Relaxed structures: MgB2GeO6

In MgB2GeO6, every Mg atom was replaced by Ca or Cd. Each began in the structure of MgB2GeO6, and the atoms and the lattice relaxed within its symmetry.

MgB2GeO6 (R-3), relaxed in LDA (Quantum ESPRESSO):
{"group": "R-3", "cell": {"a": 4.549, "c": 14.176}, "sites": [["B", "6c", 0, 0, 0.2424], ["Ge", "3b", 0, 0, 0.5], ["Mg", "3a", 0, 0, 0], ["O", "18f", 0.0195, 0.311, 0.2446]]}

CaB2GeO6 (R-3), relaxed in LDA (Quantum ESPRESSO):
{"group": "R-3", "cell": {"a": 4.675, "c": 15.339}, "sites": [["B", "6c", 0, 0, 0.2342], ["Ca", "3a", 0, 0, 0], ["Ge", "3b", 0, 0, 0.5], ["O", "18f", 0.0209, 0.3975, 0.905]]}

CdB2GeO6 (R-3), relaxed in LDA (Quantum ESPRESSO):
{"group": "R-3", "cell": {"a": 4.673, "c": 14.937}, "sites": [["B", "6c", 0, 0, 0.2366], ["Cd", "3a", 0, 0, 0], ["Ge", "3b", 0, 0, 0.5], ["O", "18f", 0.0216, 0.3958, 0.9064]]}

CdB2GeO6 (R-3), held on the lattice of MgB2GeO6, relaxed in LDA (Quantum ESPRESSO):
{"group": "R-3", "cell": {"a": 4.549, "c": 14.177}, "sites": [["B", "6c", 0, 0, 0.2387], ["Cd", "3a", 0, 0, 0], ["Ge", "3b", 0, 0, 0.5], ["O", "18f", 0.0189, 0.6269, 0.9084]]}
